Relaxed structures from a DFT study of these cases:
- cleavage on the (0001) plane of MoP (P-6m2); WC-type structure
- the (0001) surface of MoP (P-6m2); WC-type structure

They can include metastable forms, forms that only their symmetry keeps from distorting, and reference structures, such as a clean host or a free molecule. Many lattices were held, and may come from another functional. Learned potentials proposed many of the starting structures, and made any amorphous part.

The crystal (MoP), relaxed in r2SCAN with the lattice free:
{"group": "P-6m2", "cell": {"a": 3.235, "c": 3.182}, "sites": [["Mo", "1a", 0, 0, 0], ["P", "1d", "1/3", "2/3", 0.5]]}

A slab (5 Mo and 5 P atoms), relaxed in r2SCAN with the first 2 atoms held:
10
Lattice="3.2352 0 0 1.6176 2.8018 0 0 0 26.8" pbc="T T F"
Mo 3.235 0 12.613
P 3.235 1.868 14.204
Mo 3.235 0 6.352
P 3.235 1.868 7.746
Mo 3.235 0 9.43
P 3.235 1.868 11.014
Mo 3.235 0 15.792
P 3.235 1.868 17.369
Mo 3.235 0 18.999
P 3.235 1.868 20.557

The crystal (MoP), relaxed in PBEsol with the lattice free:
{"group": "P-6m2", "cell": {"a": 3.207, "c": 3.175}, "sites": [["Mo", "1a", 0, 0, 0], ["P", "1d", "1/3", "2/3", 0.5]]}

The crystal (MoP), relaxed in RPBE with the lattice free:
{"group": "P-6m2", "cell": {"a": 3.256, "c": 3.206}, "sites": [["Mo", "1a", 0, 0, 0], ["P", "1d", "1/3", "2/3", 0.5]]}

A slab (20 Mo and 20 P atoms), relaxed in r2SCAN with the first 8 atoms held:
40
Lattice="6.4705 0 0 3.2352 5.6036 0 0 0 26.8" pbc="T T F"
Mo 0 0 12.613
Mo 3.235 0 12.613
Mo 1.618 2.802 12.613
Mo 4.853 2.802 12.613
P 3.235 1.868 14.204
P 6.47 1.868 14.204
P 4.853 4.67 14.204
P 8.088 4.67 14.204
Mo 0 0 6.354
Mo 3.235 0 6.354
Mo 1.618 2.802 6.354
Mo 4.853 2.802 6.354
P 3.235 1.868 7.752
P 6.47 1.868 7.752
P 4.853 4.67 7.752
P 8.088 4.67 7.752
Mo 0 0 9.431
Mo 3.235 0 9.431
Mo 1.618 2.802 9.431
Mo 4.853 2.802 9.431
P 3.235 1.868 11.012
P 6.47 1.868 11.012
P 4.853 4.67 11.012
P 8.088 4.67 11.012
Mo 0 0 15.79
Mo 3.235 0 15.79
Mo 1.618 2.802 15.79
Mo 4.853 2.802 15.79
P 3.235 1.868 17.366
P 6.47 1.868 17.366
P 4.853 4.67 17.366
P 8.088 4.67 17.366
Mo 0 0 18.997
Mo 3.235 0 18.997
Mo 1.618 2.802 18.997
Mo 4.853 2.802 18.997
P 3.235 1.868 20.557
P 6.47 1.868 20.557
P 4.853 4.67 20.557
P 8.088 4.67 20.557

A slab (20 Mo and 20 P atoms), relaxed in r2SCAN with the first 8 atoms held:
40
Lattice="6.4705 0 0 3.2352 5.6036 0 0 0 26.8" pbc="T T F"
Mo 0 0 12.613
Mo 3.235 0 12.613
Mo 1.617 2.802 12.613
Mo 4.853 2.802 12.613
P 3.235 1.868 14.204
P 6.47 1.868 14.204
P 4.853 4.67 14.204
P 8.088 4.67 14.204
P 6.47 3.073 5.778
P 3.235 5.391 5.815
P 3.235 0.453 6.68
Mo 1.221 1.484 7.237
Mo 5.249 1.484 7.237
Mo 4.893 4.317 7.175
Mo 8.047 4.317 7.175
P 3.235 2.72 7.778
Mo 6.47 5.548 9.303
Mo 3.235 5.569 9.406
Mo 1.649 2.821 9.531
Mo 4.821 2.821 9.531
P 3.235 1.833 11.027
P 6.47 1.837 11.012
P 4.863 4.702 11.011
P 8.078 4.702 11.011
Mo 6.47 0.002 15.79
Mo 4.854 2.801 15.791
Mo 8.087 2.801 15.791
Mo 6.47 5.603 15.787
P 3.235 1.867 17.36
P 6.47 1.868 17.364
P 4.852 4.668 17.363
P 8.089 4.668 17.363
Mo 3.235 0 18.994
Mo 6.47 0.003 18.997
Mo 1.619 2.798 18.994
Mo 4.851 2.798 18.994
P 4.853 4.668 20.546
P 8.088 4.668 20.546
P 3.235 1.864 20.554
P 6.47 1.87 20.553

A slab (10 Mo and 10 P atoms), relaxed in r2SCAN with the first 4 atoms held:
20
Lattice="3.2352 0 0 0 5.6036 0 0 0 26.8" pbc="T T F"
Mo 0 0 12.613
Mo 1.618 2.802 12.613
P 0 1.868 14.204
P 1.618 4.67 14.204
Mo 0 0 6.354
Mo 1.618 2.801 6.354
P 0 1.868 7.749
P 1.618 4.67 7.749
Mo 0 0 9.431
Mo 1.618 2.802 9.431
P 0 1.867 11.013
P 1.618 4.668 11.013
Mo 0 0.001 15.789
Mo 1.618 2.802 15.789
P 0 1.868 17.365
P 1.618 4.67 17.365
Mo 1.618 2.801 18.996
Mo 0 5.603 18.996
P 0 1.865 20.557
P 1.618 4.667 20.557

A slab (10 Mo and 10 P atoms), relaxed in r2SCAN with the first 6 atoms held:
20
Lattice="3.2352 0 0 0 5.6036 0 0 0 28.4" pbc="T T F"
P 3.234 1.868 12.613
P 1.617 4.67 12.613
Mo 3.234 0 14.204
Mo 1.617 2.802 14.204
P 3.234 1.868 15.794
P 1.617 4.67 15.794
P 1.617 4.639 6.354
Mo 3.234 0.007 7.88
Mo 1.617 2.804 7.894
P 3.234 1.898 9.371
P 1.617 4.653 9.405
Mo 3.234 0.011 11.026
Mo 1.617 2.79 11.033
Mo 1.617 2.813 17.382
Mo 3.234 5.591 17.375
P 3.234 1.851 19.002
P 1.617 4.7 19.036
Mo 3.234 0.003 20.514
Mo 1.617 2.809 20.527
P 3.234 1.837 22.053
